Relaxed surfaces of LuCoB4 (Pbam)

Miller indices refer to the conventional cell with roughly a = 5.8 Å, b = 11.3 Å, c = 3.3 Å. A slab's termination, or an adsorbate's site, needn't be the most stable one. Unless it was free, the lattice is the bulk crystal's, which may come from another functional.

A (211) slab (64 B, 16 Co and 16 Lu atoms), relaxed in RPBE:
96
Lattice="8.8954 0 0 2.5089 11.5841 0 0 0 22.8771" pbc="T T F"
B 7.895 5.729 7.745
B 4.3 1.488 7.828
B 7.739 7.366 7.771
B 7.045 11.467 7.768
B 3.835 5.659 7.859
Lu 1.505 6.904 7.929
B 2.78 11.578 7.915
Co 2.53 0.403 8.048
Lu 6.933 1.167 7.96
Co 5.953 6.303 8.038
B 8.745 3.085 8.124
B 3.265 8.742 8.069
B 4.04 7.265 8.326
Lu 5.976 9.188 8.316
B 0.596 1.564 8.398
Lu 2.547 3.386 8.35
B 4.863 4.474 8.42
B 3.664 10.297 8.436
B 9.054 4.688 8.52
Co 10.455 9.842 8.522
B 8.23 10.442 8.547
Co 6.997 4.043 8.632
B 8.548 8.672 8.581
B 5.085 2.803 8.671
B 1.78 1.205 9.802
B 5.523 5.344 9.843
B 5.228 7.088 9.807
B 4.596 10.997 9.816
B 1.241 5.206 9.889
B 9.165 11.131 9.871
Co 3.383 5.886 10.031
B 9.701 8.365 9.989
Co 8.854 0.036 10.103
B 6.248 2.633 10.078
Lu 4.413 0.724 10.249
Lu 7.851 6.508 10.204
B 6.967 1.075 10.647
Lu 8.848 2.958 10.636
B 1.527 6.829 10.576
Lu 3.399 8.761 10.615
Co 7.848 9.441 10.583
Co 4.409 3.608 10.716
B 10.011 9.922 10.71
B 2.222 4.116 10.801
B 6.535 4.296 10.77
B 2.542 2.417 10.889
B 5.985 8.297 10.867
B 5.694 10.071 10.854
B 8.156 0.768 12.01
B 2.704 6.647 11.988
B 10.956 10.577 12.023
B 7.606 4.768 12.107
B 3.024 4.949 12.076
Co 9.732 5.456 12.161
Lu 5.293 6.106 12.241
B 7.174 7.989 12.23
B 6.64 10.727 12.167
Lu 1.847 0.304 12.262
B 3.719 2.236 12.301
Co 8.803 11.208 12.294
Lu 9.728 8.341 12.628
Lu 6.29 2.557 12.673
Co 1.863 3.179 12.846
B 7.894 6.432 12.799
Co 5.287 9.029 12.775
B 4.44 0.7 12.888
B 8.618 3.72 13.034
B 4.005 3.858 12.988
B 7.485 9.518 13.006
B 8.913 1.977 13.07
B 3.466 7.859 13.075
B 3.159 9.652 13.061
Co 7.144 5.022 14.245
B 9.056 6.261 14.206
B 5.593 0.393 14.296
B 8.42 10.206 14.33
B 5.088 4.376 14.357
B 4.091 10.352 14.441
Co 6.195 10.807 14.355
B 9.279 4.59 14.457
Lu 2.7 5.678 14.527
B 4.65 7.501 14.479
B 1.206 1.799 14.551
Lu 10.674 11.46 14.561
B 1.981 0.323 14.808
Co 8.188 2.762 14.84
B 5.397 5.979 14.753
Co 2.716 8.662 14.829
Lu 3.742 2.161 14.948
Lu 7.209 7.898 14.917
B 1.412 3.405 15.018
B 9.842 7.577 15.049
B 4.975 9.07 14.962
B 6.402 1.699 15.106
B 6.247 3.335 15.132
B 9.605 9.182 15.109

A (211) slab with H added as an adsorbate (64 B, 16 Co, 1 H and 16 Lu atoms), relaxed in RPBE with the first 48 atoms held:
97
Lattice="8.8954 0 0 2.5089 11.5841 0 0 0 22.8771" pbc="T T F"
B 7.895 5.729 6.495
B 7.739 7.366 6.521
B 7.045 11.467 6.518
B 4.3 1.488 6.578
B 3.835 5.659 6.609
Lu 6.933 1.167 6.71
Lu 1.505 6.904 6.679
B 2.78 11.578 6.665
Co 2.53 0.403 6.798
Co 5.953 6.303 6.788
B 3.265 8.742 6.819
B 8.745 3.085 6.874
B 0.596 1.564 7.148
Lu 2.547 3.386 7.1
B 4.04 7.265 7.076
Lu 5.976 9.188 7.066
B 4.863 4.474 7.17
B 3.664 10.297 7.186
B 9.054 4.688 7.27
B 8.548 8.672 7.331
Co 10.455 9.842 7.272
B 8.23 10.442 7.297
B 5.085 2.803 7.421
Co 6.997 4.043 7.382
B 1.78 1.205 8.552
B 1.241 5.206 8.639
B 5.523 5.344 8.593
B 5.228 7.088 8.557
B 4.596 10.997 8.566
B 9.165 11.131 8.621
B 9.701 8.365 8.739
B 6.248 2.633 8.828
Co 3.383 5.886 8.781
Co 8.854 0.036 8.853
Lu 4.413 0.724 8.999
Lu 7.851 6.508 8.954
B 1.527 6.829 9.326
Co 7.848 9.441 9.333
B 6.967 1.075 9.397
Lu 8.848 2.958 9.386
Lu 3.399 8.761 9.365
Co 4.409 3.608 9.466
B 6.535 4.296 9.52
B 10.011 9.922 9.46
B 2.542 2.417 9.639
B 2.222 4.116 9.551
B 5.985 8.297 9.617
B 5.694 10.071 9.604
B 2.707 6.651 10.733
B 8.154 0.762 10.755
B 3.032 4.957 10.815
B 10.958 10.577 10.774
B 7.602 4.768 10.851
Co 9.731 5.456 10.903
B 6.638 10.725 10.915
Lu 1.847 0.304 11.011
B 3.718 2.232 11.04
Lu 5.296 6.109 10.988
B 7.175 7.988 10.979
Co 8.804 11.206 11.042
Lu 6.29 2.552 11.42
Lu 9.73 8.339 11.377
B 7.896 6.43 11.547
Co 5.288 9.027 11.526
B 4.443 0.695 11.636
Co 1.893 3.206 11.648
B 4 3.861 11.74
B 8.904 1.971 11.828
B 8.597 3.706 11.777
B 3.472 7.863 11.823
B 7.486 9.516 11.753
B 3.163 9.652 11.815
B 5.596 0.384 13.04
Co 7.149 5.018 12.981
B 9.064 6.244 12.955
B 5.088 4.37 13.105
B 9.321 4.558 13.118
B 8.423 10.199 13.077
Co 6.196 10.81 13.104
B 1.193 1.796 13.234
B 4.659 7.498 13.22
B 4.091 10.349 13.21
Lu 2.709 5.702 13.259
Lu 10.676 11.457 13.311
B 1.968 0.326 13.547
B 5.405 5.973 13.499
Co 8.164 2.75 13.614
Co 2.721 8.658 13.579
Lu 3.757 2.138 13.677
Lu 7.216 7.893 13.662
B 4.978 9.064 13.714
B 1.428 3.395 13.812
B 9.842 7.567 13.799
B 6.403 1.688 13.859
B 6.238 3.332 13.885
B 9.608 9.172 13.856
H 2.287 3.654 14.711

A (211) slab with H added as an adsorbate (64 B, 16 Co, 1 H and 16 Lu atoms), relaxed in RPBE with the first 48 atoms held:
97
Lattice="8.8954 0 0 2.5089 11.5841 0 0 0 22.8771" pbc="T T F"
B 7.895 5.729 6.495
B 7.739 7.366 6.521
B 7.045 11.467 6.518
B 4.3 1.488 6.578
B 3.835 5.659 6.609
Lu 6.933 1.167 6.71
Lu 1.505 6.904 6.679
B 2.78 11.578 6.665
Co 2.53 0.403 6.798
Co 5.953 6.303 6.788
B 3.265 8.742 6.819
B 8.745 3.085 6.874
B 0.596 1.564 7.148
Lu 2.547 3.386 7.1
B 4.04 7.265 7.076
Lu 5.976 9.188 7.066
B 4.863 4.474 7.17
B 3.664 10.297 7.186
B 9.054 4.688 7.27
B 8.548 8.672 7.331
Co 10.455 9.842 7.272
B 8.23 10.442 7.297
B 5.085 2.803 7.421
Co 6.997 4.043 7.382
B 1.78 1.205 8.552
B 1.241 5.206 8.639
B 5.523 5.344 8.593
B 5.228 7.088 8.557
B 4.596 10.997 8.566
B 9.165 11.131 8.621
B 9.701 8.365 8.739
B 6.248 2.633 8.828
Co 3.383 5.886 8.781
Co 8.854 0.036 8.853
Lu 4.413 0.724 8.999
Lu 7.851 6.508 8.954
B 1.527 6.829 9.326
Co 7.848 9.441 9.333
B 6.967 1.075 9.397
Lu 8.848 2.958 9.386
Lu 3.399 8.761 9.365
Co 4.409 3.608 9.466
B 6.535 4.296 9.52
B 10.011 9.922 9.46
B 2.542 2.417 9.639
B 2.222 4.116 9.551
B 5.985 8.297 9.617
B 5.694 10.071 9.604
B 2.693 6.647 10.72
B 8.162 0.764 10.762
B 3.022 4.952 10.825
B 10.964 10.577 10.77
B 7.606 4.769 10.856
Co 9.729 5.453 10.903
B 6.651 10.736 10.902
Lu 1.849 0.303 11.01
B 3.724 2.244 11.04
Lu 5.29 6.103 10.982
B 7.169 7.987 10.982
Co 8.806 11.216 11.032
Lu 6.297 2.564 11.421
Lu 9.726 8.336 11.376
B 7.89 6.429 11.548
B 4.455 0.714 11.613
Co 1.866 3.178 11.59
Co 5.304 9.023 11.588
B 4.003 3.865 11.738
B 8.916 1.976 11.818
B 8.623 3.721 11.786
B 3.45 7.851 11.813
B 7.485 9.521 11.753
B 3.166 9.651 11.823
B 5.611 0.4 13.045
Co 7.133 5.024 12.995
B 9.047 6.249 12.96
Co 6.259 10.906 13.042
B 5.087 4.365 13.117
B 4.604 7.477 13.14
B 8.431 10.206 13.066
B 9.272 4.586 13.226
B 4.127 10.307 13.183
B 1.211 1.783 13.288
Lu 2.688 5.673 13.274
Lu 10.697 11.446 13.312
B 1.992 0.3 13.533
B 5.374 5.982 13.479
Co 8.193 2.76 13.589
Co 2.688 8.636 13.587
Lu 3.745 2.162 13.691
Lu 7.191 7.894 13.652
B 6.419 1.696 13.849
B 1.404 3.389 13.763
B 9.826 7.567 13.799
B 6.249 3.332 13.882
B 4.898 8.988 13.886
B 9.601 9.179 13.855
H 5.629 9.044 14.892

A (211) slab with OH added as an adsorbate (64 B, 16 Co, 1 H, 16 Lu and 1 O atoms), relaxed in RPBE with the first 48 atoms held:
98
Lattice="8.8954 0 0 2.5089 11.5841 0 0 0 22.8771" pbc="T T F"
B 7.895 5.729 6.495
B 7.739 7.366 6.521
B 7.045 11.467 6.518
B 4.3 1.488 6.578
B 3.835 5.659 6.609
Lu 6.933 1.167 6.71
Lu 1.505 6.904 6.679
B 2.78 11.578 6.665
Co 2.53 0.403 6.798
Co 5.953 6.303 6.788
B 3.265 8.742 6.819
B 8.745 3.085 6.874
B 0.596 1.564 7.148
Lu 2.547 3.386 7.1
B 4.04 7.265 7.076
Lu 5.976 9.188 7.066
B 4.863 4.474 7.17
B 3.664 10.297 7.186
B 9.054 4.688 7.27
B 8.548 8.672 7.331
Co 10.455 9.842 7.272
B 8.23 10.442 7.297
B 5.085 2.803 7.421
Co 6.997 4.043 7.382
B 1.78 1.205 8.552
B 1.241 5.206 8.639
B 5.523 5.344 8.593
B 5.228 7.088 8.557
B 4.596 10.997 8.566
B 9.165 11.131 8.621
B 9.701 8.365 8.739
B 6.248 2.633 8.828
Co 3.383 5.886 8.781
Co 8.854 0.036 8.853
Lu 4.413 0.724 8.999
Lu 7.851 6.508 8.954
B 1.527 6.829 9.326
Co 7.848 9.441 9.333
B 6.967 1.075 9.397
Lu 8.848 2.958 9.386
Lu 3.399 8.761 9.365
Co 4.409 3.608 9.466
B 6.535 4.296 9.52
B 10.011 9.922 9.46
B 2.542 2.417 9.639
B 2.222 4.116 9.551
B 5.985 8.297 9.617
B 5.694 10.071 9.604
B 2.706 6.652 10.733
B 8.153 0.762 10.75
B 7.601 4.768 10.847
B 3.031 4.958 10.82
B 10.959 10.576 10.774
Co 9.729 5.455 10.901
B 6.638 10.725 10.915
Lu 1.847 0.304 11.013
B 3.718 2.231 11.041
Lu 5.293 6.111 10.986
B 7.176 7.988 10.977
Co 8.804 11.204 11.04
Lu 6.289 2.55 11.417
Lu 9.731 8.342 11.378
B 7.898 6.432 11.544
Co 5.288 9.025 11.527
B 4.444 0.694 11.636
Co 1.897 3.212 11.665
B 4.002 3.863 11.743
B 8.905 1.966 11.825
B 8.593 3.702 11.771
B 3.471 7.861 11.824
B 7.486 9.517 11.754
B 3.166 9.653 11.818
B 5.591 0.38 13.045
Co 7.151 5.023 12.965
B 9.068 6.247 12.958
B 5.11 4.372 13.084
B 9.313 4.563 13.082
B 8.423 10.198 13.079
Co 6.196 10.808 13.108
B 1.182 1.782 13.214
B 4.659 7.495 13.222
B 4.092 10.347 13.218
Lu 2.71 5.696 13.289
Lu 10.677 11.457 13.307
B 5.411 5.971 13.496
B 1.966 0.327 13.551
Co 8.154 2.745 13.617
Co 2.723 8.655 13.581
Lu 3.771 2.139 13.693
Lu 7.216 7.894 13.657
B 4.978 9.061 13.717
B 1.349 3.381 13.829
B 9.844 7.566 13.805
B 6.397 1.687 13.859
B 6.239 3.332 13.879
B 9.608 9.171 13.858
O 2.407 3.722 14.904
H 2.025 3.759 15.796

A (211) slab with OH added as an adsorbate (64 B, 16 Co, 1 H, 16 Lu and 1 O atoms), relaxed in RPBE with the first 48 atoms held:
98
Lattice="8.8954 0 0 2.5089 11.5841 0 0 0 22.8771" pbc="T T F"
B 7.895 5.729 6.495
B 7.739 7.366 6.521
B 7.045 11.467 6.518
B 4.3 1.488 6.578
B 3.835 5.659 6.609
Lu 6.933 1.167 6.71
Lu 1.505 6.904 6.679
B 2.78 11.578 6.665
Co 2.53 0.403 6.798
Co 5.953 6.303 6.788
B 3.265 8.742 6.819
B 8.745 3.085 6.874
B 0.596 1.564 7.148
Lu 2.547 3.386 7.1
B 4.04 7.265 7.076
Lu 5.976 9.188 7.066
B 4.863 4.474 7.17
B 3.664 10.297 7.186
B 9.054 4.688 7.27
B 8.548 8.672 7.331
Co 10.455 9.842 7.272
B 8.23 10.442 7.297
B 5.085 2.803 7.421
Co 6.997 4.043 7.382
B 1.78 1.205 8.552
B 1.241 5.206 8.639
B 5.523 5.344 8.593
B 5.228 7.088 8.557
B 4.596 10.997 8.566
B 9.165 11.131 8.621
B 9.701 8.365 8.739
B 6.248 2.633 8.828
Co 3.383 5.886 8.781
Co 8.854 0.036 8.853
Lu 4.413 0.724 8.999
Lu 7.851 6.508 8.954
B 1.527 6.829 9.326
Co 7.848 9.441 9.333
B 6.967 1.075 9.397
Lu 8.848 2.958 9.386
Lu 3.399 8.761 9.365
Co 4.409 3.608 9.466
B 6.535 4.296 9.52
B 10.011 9.922 9.46
B 2.542 2.417 9.639
B 2.222 4.116 9.551
B 5.985 8.297 9.617
B 5.694 10.071 9.604
B 2.691 6.649 10.718
B 8.164 0.762 10.762
B 3.022 4.951 10.826
B 10.969 10.573 10.771
B 7.606 4.766 10.856
Co 9.727 5.45 10.906
B 6.656 10.733 10.896
Lu 1.851 0.297 11.016
B 3.728 2.245 11.035
Lu 5.286 6.108 10.985
B 7.168 7.985 10.983
Co 8.811 11.215 11.031
Lu 6.299 2.564 11.42
Lu 9.72 8.334 11.376
B 4.464 0.718 11.602
Co 1.869 3.171 11.591
B 7.888 6.428 11.552
Co 5.304 9.028 11.576
B 4.004 3.866 11.738
B 8.919 1.972 11.82
B 8.624 3.718 11.787
B 3.454 7.846 11.812
B 7.472 9.517 11.766
B 3.177 9.649 11.829
B 5.616 0.398 13.043
Co 7.127 5.024 12.995
B 9.032 6.243 12.971
Co 6.268 10.928 13.02
B 5.088 4.357 13.12
B 4.594 7.469 13.134
B 8.427 10.203 13.069
B 9.269 4.58 13.229
B 4.147 10.28 13.195
B 1.215 1.772 13.296
Lu 2.682 5.672 13.275
Lu 10.7 11.436 13.311
B 2.014 0.286 13.544
B 5.37 5.977 13.477
Co 8.195 2.752 13.59
Co 2.662 8.623 13.586
Lu 3.748 2.159 13.687
Lu 7.184 7.901 13.694
B 6.424 1.69 13.849
B 1.399 3.38 13.764
B 9.803 7.56 13.802
B 6.248 3.325 13.881
B 9.591 9.173 13.855
B 4.79 8.927 14.003
O 5.647 8.889 15.206
H 5.805 9.794 15.533

A (041) slab with H added as an adsorbate (64 B, 16 Co, 1 H and 16 Lu atoms), relaxed in RPBE with the first 48 atoms held:
97
Lattice="5.873 0 0 0 17.5462 0 0 0 22.8572" pbc="T T F"
B 4.305 3.749 6.517
B 0.067 3.775 6.547
B 2.869 12.548 6.547
B 4.504 12.522 6.517
Lu 5.133 6.298 6.682
B 3.59 8.295 6.652
Lu 3.676 15.071 6.682
B 5.22 17.068 6.652
Co 5.135 1.856 6.786
B 0.777 8.358 6.848
Co 3.674 10.629 6.786
B 2.159 17.131 6.848
B 3.733 0.094 7.123
Lu 2.181 2.327 7.064
B 5.077 8.867 7.123
Lu 0.756 11.1 7.064
B 0.704 0.239 7.222
B 2.233 9.012 7.222
B 3.073 4.739 7.293
Co 2.127 6.845 7.29
B 5.736 13.512 7.293
Co 0.81 15.618 7.29
B 1.281 4.766 7.358
B 1.656 13.539 7.358
B 4.177 1.225 8.51
B 4.633 9.998 8.51
B 0.147 1.292 8.576
B 3.591 5.778 8.615
B 2.789 10.065 8.576
B 5.219 14.551 8.615
B 0.811 5.875 8.769
Co 3.732 8.043 8.844
B 2.126 14.648 8.769
Co 5.077 16.816 8.844
Lu 5.126 3.755 8.973
Lu 3.683 12.528 8.973
Co 2.138 4.203 9.338
B 5.052 6.324 9.344
Co 0.798 12.976 9.338
B 3.757 15.097 9.344
Lu 0.757 8.49 9.367
Lu 2.18 17.263 9.367
B 2.291 6.439 9.484
B 0.646 15.212 9.484
B 1.261 2.215 9.631
B 3.071 2.17 9.568
B 5.738 10.943 9.568
B 1.675 10.988 9.631
B 4.614 7.445 10.726
B 4.197 16.214 10.725
B 2.807 7.481 10.778
B 0.134 16.258 10.787
B 3.586 3.215 10.873
B 5.216 11.998 10.858
Lu 5.118 1.165 10.99
B 0.825 3.329 11.014
Co 3.741 5.451 11.02
Lu 3.701 9.937 10.981
B 2.109 12.106 11.007
Co 5.066 14.226 11.009
Lu 0.751 5.897 11.383
Lu 2.184 14.678 11.383
Co 2.142 1.61 11.513
B 5.067 3.778 11.589
Co 0.801 10.402 11.57
B 3.735 12.563 11.567
B 2.287 3.877 11.742
B 0.647 12.649 11.74
B 1.707 8.417 11.833
B 5.729 8.374 11.798
B 3.083 17.136 11.781
B 1.24 17.203 11.846
B 4.603 4.887 13.001
Co 4.979 11.65 13.017
B 4.213 13.67 13.005
B 3.642 0.643 13.132
Co 3.751 2.808 13.068
B 2.813 4.912 13.065
B 5.224 9.441 13.147
B 2.173 9.525 13.142
B 0.132 13.698 13.052
B 0.798 0.784 13.237
Lu 3.712 7.335 13.294
Lu 5.115 16.103 13.29
B 5.098 1.295 13.509
B 3.73 10.061 13.465
Co 0.766 7.773 13.578
Co 2.197 16.572 13.572
B 2.286 1.357 13.706
Lu 0.746 3.351 13.672
Lu 2.194 12.123 13.663
B 1.588 5.9 13.841
B 5.822 5.876 13.813
B 2.999 14.65 13.808
B 1.364 14.677 13.833
B 0.732 10.036 13.872
H 0.76 10.763 14.882

A (041) slab with H added as an adsorbate (64 B, 16 Co, 1 H and 16 Lu atoms), relaxed in RPBE with the first 48 atoms held:
97
Lattice="5.873 0 0 0 17.5462 0 0 0 22.8572" pbc="T T F"
B 4.305 3.749 6.517
B 0.067 3.775 6.547
B 2.869 12.548 6.547
B 4.504 12.522 6.517
Lu 5.133 6.298 6.682
B 3.59 8.295 6.652
Lu 3.676 15.071 6.682
B 5.22 17.068 6.652
Co 5.135 1.856 6.786
B 0.777 8.358 6.848
Co 3.674 10.629 6.786
B 2.159 17.131 6.848
B 3.733 0.094 7.123
Lu 2.181 2.327 7.064
B 5.077 8.867 7.123
Lu 0.756 11.1 7.064
B 0.704 0.239 7.222
B 2.233 9.012 7.222
B 3.073 4.739 7.293
Co 2.127 6.845 7.29
B 5.736 13.512 7.293
Co 0.81 15.618 7.29
B 1.281 4.766 7.358
B 1.656 13.539 7.358
B 4.177 1.225 8.51
B 4.633 9.998 8.51
B 0.147 1.292 8.576
B 3.591 5.778 8.615
B 2.789 10.065 8.576
B 5.219 14.551 8.615
B 0.811 5.875 8.769
Co 3.732 8.043 8.844
B 2.126 14.648 8.769
Co 5.077 16.816 8.844
Lu 5.126 3.755 8.973
Lu 3.683 12.528 8.973
Co 2.138 4.203 9.338
B 5.052 6.324 9.344
Co 0.798 12.976 9.338
B 3.757 15.097 9.344
Lu 0.757 8.49 9.367
Lu 2.18 17.263 9.367
B 2.291 6.439 9.484
B 0.646 15.212 9.484
B 1.261 2.215 9.631
B 3.071 2.17 9.568
B 5.738 10.943 9.568
B 1.675 10.988 9.631
B 4.612 7.438 10.725
B 4.197 16.21 10.729
B 2.801 7.483 10.789
B 0.131 16.259 10.79
B 3.584 3.214 10.873
B 5.229 11.989 10.876
Lu 5.115 1.167 10.989
B 0.823 3.328 11.014
Co 3.734 5.451 11.019
Lu 3.693 9.937 10.989
B 2.114 12.1 11.007
Co 5.073 14.229 11.012
Lu 0.747 5.897 11.384
Lu 2.175 14.673 11.397
Co 2.146 1.607 11.517
Co 0.796 10.379 11.517
B 5.063 3.777 11.588
B 3.746 12.554 11.588
B 2.285 3.874 11.744
B 1.697 8.427 11.847
B 5.725 8.359 11.78
B 0.655 12.65 11.753
B 3.078 17.135 11.784
B 1.247 17.2 11.837
B 4.592 4.888 13
B 4.213 13.661 12.996
B 3.64 0.645 13.144
Co 3.753 2.808 13.074
B 2.801 4.917 13.064
B 5.164 9.409 13.131
Co 5.054 11.568 13.069
B 0.128 13.676 13.068
B 0.809 0.798 13.22
B 2.135 9.55 13.242
Lu 3.691 7.324 13.295
Lu 5.124 16.103 13.261
B 5.105 1.282 13.509
B 3.708 10.057 13.512
Co 0.735 7.798 13.57
Co 2.221 16.598 13.588
B 2.286 1.381 13.709
Lu 0.739 3.36 13.676
B 0.647 10.124 13.708
Lu 2.201 12.105 13.67
B 1.567 5.905 13.839
B 5.806 5.88 13.81
B 3.005 14.637 13.794
B 1.351 14.663 13.945
H 0.991 15.66 14.697

A (041) slab with OH added as an adsorbate (64 B, 16 Co, 1 H, 16 Lu and 1 O atoms), relaxed in RPBE with the first 48 atoms held:
98
Lattice="5.873 0 0 0 17.5462 0 0 0 22.8572" pbc="T T F"
B 4.305 3.749 6.517
B 0.067 3.775 6.547
B 2.869 12.548 6.547
B 4.504 12.522 6.517
Lu 5.133 6.298 6.682
B 3.59 8.295 6.652
Lu 3.676 15.071 6.682
B 5.22 17.068 6.652
Co 5.135 1.856 6.786
B 0.777 8.358 6.848
Co 3.674 10.629 6.786
B 2.159 17.131 6.848
B 3.733 0.094 7.123
Lu 2.181 2.327 7.064
B 5.077 8.867 7.123
Lu 0.756 11.1 7.064
B 0.704 0.239 7.222
B 2.233 9.012 7.222
B 3.073 4.739 7.293
Co 2.127 6.845 7.29
B 5.736 13.512 7.293
Co 0.81 15.618 7.29
B 1.281 4.766 7.358
B 1.656 13.539 7.358
B 4.177 1.225 8.51
B 4.633 9.998 8.51
B 0.147 1.292 8.576
B 3.591 5.778 8.615
B 2.789 10.065 8.576
B 5.219 14.551 8.615
B 0.811 5.875 8.769
Co 3.732 8.043 8.844
B 2.126 14.648 8.769
Co 5.077 16.816 8.844
Lu 5.126 3.755 8.973
Lu 3.683 12.528 8.973
Co 2.138 4.203 9.338
B 5.052 6.324 9.344
Co 0.798 12.976 9.338
B 3.757 15.097 9.344
Lu 0.757 8.49 9.367
Lu 2.18 17.263 9.367
B 2.291 6.439 9.484
B 0.646 15.212 9.484
B 1.261 2.215 9.631
B 3.071 2.17 9.568
B 5.738 10.943 9.568
B 1.675 10.988 9.631
B 4.618 7.448 10.729
B 4.196 16.213 10.725
B 2.805 7.482 10.775
B 0.134 16.258 10.786
B 3.588 3.214 10.873
B 5.217 11.998 10.854
Lu 5.118 1.164 10.99
B 0.827 3.328 11.013
Co 3.744 5.449 11.02
Lu 3.701 9.933 10.991
B 2.107 12.11 11.003
Co 5.063 14.228 11.006
Lu 0.753 5.897 11.383
Lu 2.181 14.675 11.383
Co 2.144 1.608 11.511
B 5.07 3.776 11.588
Co 0.799 10.405 11.558
B 3.73 12.569 11.557
B 2.29 3.876 11.742
B 1.715 8.424 11.832
B 5.73 8.387 11.807
B 0.647 12.637 11.753
B 3.083 17.134 11.78
B 1.24 17.203 11.846
B 4.607 4.878 13.003
Co 4.955 11.659 12.991
B 4.211 13.672 13.006
B 3.643 0.641 13.13
Co 3.753 2.804 13.067
B 2.82 4.899 13.074
B 2.189 9.518 13.132
B 0.132 13.7 13.051
B 0.799 0.782 13.237
B 5.258 9.458 13.17
Lu 3.722 7.331 13.293
Lu 5.115 16.104 13.288
B 5.099 1.292 13.508
B 3.747 10.081 13.473
Co 0.777 7.747 13.579
Co 2.197 16.574 13.571
B 2.288 1.354 13.705
Lu 0.749 3.346 13.672
Lu 2.182 12.127 13.706
B 1.595 5.879 13.845
B 5.828 5.86 13.813
B 1.363 14.684 13.832
B 2.998 14.651 13.807
B 0.786 9.918 13.995
O 0.933 10.757 15.202
H 0.057 11.049 15.514

A (041) slab (64 B, 16 Co and 16 Lu atoms), relaxed in RPBE with the first 48 atoms held:
96
Lattice="5.873 0 0 0 17.5462 0 0 0 22.8572" pbc="T T F"
B 4.305 3.749 6.517
B 0.067 3.775 6.547
B 2.869 12.548 6.547
B 4.504 12.522 6.517
Lu 5.133 6.298 6.682
B 3.59 8.295 6.652
Lu 3.676 15.071 6.682
B 5.22 17.068 6.652
Co 5.135 1.856 6.786
B 0.777 8.358 6.848
Co 3.674 10.629 6.786
B 2.159 17.131 6.848
B 3.733 0.094 7.123
Lu 2.181 2.327 7.064
B 5.077 8.867 7.123
Lu 0.756 11.1 7.064
B 0.704 0.239 7.222
B 2.233 9.012 7.222
B 3.073 4.739 7.293
Co 2.127 6.845 7.29
B 5.736 13.512 7.293
Co 0.81 15.618 7.29
B 1.281 4.766 7.358
B 1.656 13.539 7.358
B 4.177 1.225 8.51
B 4.633 9.998 8.51
B 0.147 1.292 8.576
B 3.591 5.778 8.615
B 2.789 10.065 8.576
B 5.219 14.551 8.615
B 0.811 5.875 8.769
Co 3.732 8.043 8.844
B 2.126 14.648 8.769
Co 5.077 16.816 8.844
Lu 5.126 3.755 8.973
Lu 3.683 12.528 8.973
Co 2.138 4.203 9.338
B 5.052 6.324 9.344
Co 0.798 12.976 9.338
B 3.757 15.097 9.344
Lu 0.757 8.49 9.367
Lu 2.18 17.263 9.367
B 2.291 6.439 9.484
B 0.646 15.212 9.484
B 1.261 2.215 9.631
B 3.071 2.17 9.568
B 5.738 10.943 9.568
B 1.675 10.988 9.631
B 4.612 7.438 10.726
B 4.198 16.211 10.726
B 2.801 7.482 10.789
B 0.135 16.255 10.79
B 3.583 3.215 10.873
B 5.227 11.988 10.873
Lu 5.116 1.164 10.991
B 0.821 3.329 11.014
Co 3.734 5.451 11.02
Lu 3.693 9.937 10.991
B 2.116 12.102 11.014
Co 5.076 14.223 11.02
Lu 0.747 5.897 11.385
Lu 2.19 14.67 11.384
Co 2.141 1.609 11.514
Co 0.795 10.382 11.514
B 5.062 3.778 11.589
B 3.747 12.55 11.589
B 2.282 3.875 11.743
B 0.655 12.649 11.743
B 1.697 8.429 11.848
B 5.726 8.362 11.782
B 3.084 17.134 11.781
B 1.239 17.202 11.847
B 4.592 4.887 13
B 4.218 13.659 13.001
B 3.64 0.642 13.134
Co 3.747 2.809 13.068
B 2.8 4.914 13.065
B 5.17 9.414 13.133
Co 5.063 11.58 13.068
B 0.138 13.687 13.064
B 0.796 0.787 13.234
B 2.141 9.559 13.232
Lu 3.693 7.327 13.294
Lu 5.117 16.1 13.294
B 5.096 1.296 13.509
B 3.714 10.069 13.508
Co 0.738 7.797 13.572
Co 2.199 16.57 13.571
B 2.283 1.358 13.706
Lu 0.74 3.355 13.676
B 0.655 10.13 13.706
Lu 2.198 12.127 13.675
B 1.568 5.904 13.841
B 5.806 5.878 13.811
B 1.369 14.678 13.841
B 3.005 14.651 13.812
